Relaxed point defects in Ti2CN (P4/mmm)

Each is one defect in a periodic cell, named by the atoms that it adds and removes. Nearby atoms may have rearranged, and its site needn't be the most stable one. Unless it was free, the lattice is the bulk crystal's, which may come from another functional.

Hf in place of one Ti atom (C18HfN18Ti35), relaxed in r2SCAN:
72
Lattice="-3.0246 -3.0246 8.5501 6.0492 -6.0492 4.2751 3.0246 9.0738 0" pbc="T T T"
Hf 0 0 0
N 1.512 4.537 0
C 3.025 -3.025 2.138
C 3.029 0 2.141
Ti 4.537 1.512 2.138
C 3.026 3.025 2.14
Ti 1.512 4.536 2.15
Ti 4.535 4.534 2.137
C 3.025 6.046 2.14
Ti 1.522 -1.522 2.165
C 0.001 0 2.192
Ti 1.523 1.521 2.166
N 4.508 -4.508 4.275
Ti 3.026 -3.025 4.278
Ti 6.055 -2.982 4.276
N -1.512 -1.512 4.275
N 1.512 -1.509 4.279
N 4.532 -1.514 4.275
Ti 0.002 -0.002 4.29
Ti 3.04 0.002 4.281
Ti 6.049 0.001 4.277
N 1.514 1.512 4.279
N 4.535 1.511 4.275
N 7.533 1.484 4.274
Ti 0 3.025 4.275
Ti 3.028 3.024 4.278
Ti 6.007 3.022 4.275
N 1.512 4.534 4.272
N 4.537 4.537 4.275
Ti 3.035 6.034 4.276
Ti 1.512 -4.537 6.413
Ti 4.528 -4.526 6.438
C 0.003 -3.025 6.41
C 3.024 -3.024 6.414
C 6.05 -3.022 6.416
Ti -1.503 -1.504 6.384
Ti 1.515 -1.513 6.405
Ti 4.536 -1.51 6.419
C 0.001 0.001 6.418
C 3.025 0 6.413
C 6.048 -0.001 6.407
Ti 1.513 1.51 6.406
Ti 4.534 1.513 6.421
Ti 7.552 1.504 6.442
C -0.001 3.022 6.41
C 3.025 3.024 6.411
C 6.046 3.025 6.415
Ti 1.521 4.526 6.387
Ti 3.014 -6.034 8.55
Ti 0.042 -3.022 8.55
Ti 3.021 -3.024 8.547
N 4.535 -1.512 8.546
Ti 0 -0.001 8.549
Ti 3.009 -0.002 8.544
Ti 6.048 0.002 8.535
N 1.517 1.514 8.55
N 4.537 1.509 8.546
Ti -0.005 2.982 8.549
Ti 3.023 3.025 8.547
N 1.541 4.508 8.55
N 1.512 -4.537 8.55
N 4.537 -4.534 8.553
N -1.483 -1.484 8.551
N 1.514 -1.511 8.55
C 6.049 0 10.633
C 3.024 -6.046 10.685
Ti 1.514 -4.534 10.688
Ti 4.537 -4.536 10.676
C 3.023 -3.025 10.685
Ti 4.526 -1.521 10.659
C 3.021 0 10.684
Ti 4.527 1.522 10.661

Hf in place of one C atom (C17HfN18Ti36), relaxed in r2SCAN:
72
Lattice="-3.0246 -3.0246 8.5501 6.0492 -6.0492 4.2751 3.0246 9.0738 0" pbc="T T T"
N 1.507 4.527 0.018
Ti 1.753 -1.738 2.084
Hf 0 0 2.138
C 2.99 -0.002 2.142
Ti 1.512 4.537 2.138
Ti 4.566 4.515 2.148
C 3.036 6.102 2.119
Ti 1.743 1.737 2.209
C 3.1 3.093 2.162
N -1.48 -1.464 4.217
N 1.477 -1.461 4.234
Ti 6.025 -0.047 4.239
N 7.544 1.485 4.246
Ti 3.032 6.122 4.241
N 4.572 -4.589 4.316
Ti 6.042 -3.097 4.31
Ti 3.025 -3.025 4.275
N 4.524 -1.528 4.271
Ti 2.992 -0.007 4.263
N 1.53 1.54 4.305
N 4.537 1.512 4.275
Ti 6.082 3.031 4.287
Ti 3.049 3.072 4.311
N 1.517 4.546 4.257
N 4.549 4.552 4.279
Ti 0.001 0.089 4.61
Ti 7.331 1.288 6.341
C 6.038 -3.077 6.431
C -0.004 -3.016 6.407
C 2.935 -2.963 6.418
Ti -1.512 -1.512 6.413
Ti 4.507 -1.49 6.402
C 5.974 -0.069 6.388
C 3.012 0.004 6.419
Ti 1.53 1.54 6.449
Ti 4.496 1.513 6.4
C 0 3.025 6.413
C 3.037 3.032 6.408
C 6.084 3.027 6.408
Ti 1.537 4.526 6.359
Ti 4.484 4.546 6.395
Ti 4.296 -4.311 6.466
Ti 1.491 -1.496 6.46
C -0.015 0.013 6.528
Ti 3.053 -6.048 8.531
Ti 6.036 -3.031 8.549
N 4.516 -1.511 8.541
Ti 6.029 -0.032 8.524
N 4.545 1.5 8.527
Ti 3.06 3.005 8.512
N 1.526 4.517 8.526
N 1.512 -4.537 8.55
N 4.523 -4.517 8.575
Ti -0.029 -3.025 8.569
Ti 2.989 -3.005 8.588
N -1.545 -1.561 8.608
N 1.504 -1.5 8.573
Ti 0.021 0.032 8.576
Ti 3.025 0 8.55
N 1.533 1.511 8.559
Ti 0.013 3.031 8.551
C 6.064 -0.013 10.573
Ti 4.558 1.496 10.64
C 3.029 -6.058 10.694
Ti 1.566 -4.546 10.705
Ti 4.512 -4.526 10.741
C 3.012 -3.032 10.692
Ti 1.553 -1.513 10.7
Ti 4.519 -1.54 10.651
C 3.037 -0.004 10.681
C 3.114 2.963 10.682
Ti 6.048 -0.089 12.49

Hf in place of one N atom (C18HfN17Ti36), relaxed in r2SCAN:
72
Lattice="-3.0246 -3.0246 8.5501 6.0492 -6.0492 4.2751 3.0246 9.0738 0" pbc="T T T"
N 1.503 4.494 0.007
C 3.029 -3.014 2.137
Ti 1.514 -1.475 2.09
C 0.021 0.027 2.086
C 2.998 0.041 2.102
C 3.01 3.015 2.119
Ti 1.507 4.513 2.116
C 3.028 6.05 2.128
Ti 4.553 4.572 2.176
Ti 1.511 1.535 2.502
Ti 3.077 6.034 4.239
N 4.526 -4.542 4.274
Ti 2.95 -3.012 4.263
Ti 5.741 -2.813 4.284
N 1.496 -1.498 4.275
N 4.436 -1.428 4.281
Ti 0 0 4.275
Ti 3.025 -0.024 4.303
Ti 6.027 0.016 4.273
N 7.456 1.429 4.259
N 4.514 1.523 4.283
Ti 8.816 2.761 4.257
Ti 6.005 3.029 4.267
Ti 3.043 3.076 4.304
N 1.512 4.537 4.275
N 4.534 4.533 4.273
N 1.508 1.532 4.393
Ti -1.511 -1.535 6.048
Ti 4.552 -4.539 6.378
C -0.008 -3.006 6.434
C 3.025 -3.025 6.413
C 6.058 -3.043 6.391
Ti 1.497 -1.51 6.448
C 3.023 0.006 6.424
C 6.039 -0.01 6.407
Ti 1.53 1.537 6.402
Ti 4.537 1.512 6.413
Ti 7.544 1.487 6.423
C -0.004 3.024 6.422
C 3.035 3.035 6.418
C 6.051 3.019 6.401
Ti 4.56 4.525 6.373
Ti 1.518 4.56 6.434
Ti 4.514 -1.5 6.452
C -0.021 -0.027 6.464
N 7.566 1.492 8.432
Ti 3.024 -6.025 8.522
N 1.613 -4.621 8.545
Ti 0.308 -3.236 8.541
Ti 6.031 -0.052 8.521
N 4.56 1.502 8.542
N 1.521 4.58 8.543
N 4.554 -4.551 8.551
Ti 3.099 -3.037 8.562
Ti 5.997 -3.009 8.586
Hf -1.512 -1.512 8.55
N 1.523 -1.507 8.552
N 4.54 -1.508 8.552
Ti 3.069 -0.004 8.559
Ti 0.258 0.263 8.568
N 1.617 1.595 8.566
Ti 0 3.025 8.55
Ti 3.046 3.009 8.552
Ti 4.52 -1.547 10.649
C 3.051 -6.09 10.724
Ti 4.536 -4.574 10.735
Ti 1.512 -4.537 10.688
C 3.02 -3.035 10.688
Ti 1.495 -1.502 10.674
C 3.025 0 10.688
C 6.064 0.01 10.706
Ti 4.554 1.502 10.701
